Relaxed structures from a DFT study of these cases:
- bulk wurtzite AlN; stress-free
- bulk AlB2-type ZrB2; stress-free
- a shorted capacitor of wurtzite AlN (0001) between B-ended ZrB2(0001) electrodes; 8 cation planes thick, AlB2-type ZrB2 strained to fit the film, abrupt single-domain model

They can include metastable forms, forms that only their symmetry keeps from distorting, and reference structures, such as a clean host or a free molecule. Many lattices were held, and may come from another functional. Learned potentials proposed many of the starting structures, and made any amorphous part.

A periodic stack of film and electrode (8 Al, 8 B, 8 N and 3 Zr atoms), relaxed in r2SCAN+rVV10 with its third lattice vector free:
27
Lattice="3.1007 0 0 -1.5503 2.6853 0 -0.0003 0.0056 32.704" pbc="T T T"
N 1.55 2.682 1.86
Al 1.55 0.892 2.469
N 1.549 0.89 4.353
Al 1.549 2.68 4.959
N 1.549 2.681 6.842
Al 1.549 0.891 7.446
N 1.549 0.89 9.328
Al 1.549 2.68 9.932
N 1.549 2.681 11.814
Al 1.549 0.891 12.418
N 1.551 0.893 14.301
Al 1.551 2.684 14.907
N 1.552 2.684 16.792
Al 1.552 0.894 17.411
B 1.543 0.904 19.628
B -0.009 1.799 19.607
Zr 3.094 0.007 21.367
B -0.005 1.797 23.147
B 1.543 0.904 23.16
Zr 3.095 0.007 24.936
B 1.546 0.902 26.748
B -0.002 1.795 26.723
Zr 0.001 0.005 28.608
B 0.002 1.793 30.04
B 1.552 0.899 30.477
N 1.551 0.9 32.091
Al -1.55 2.69 32.675
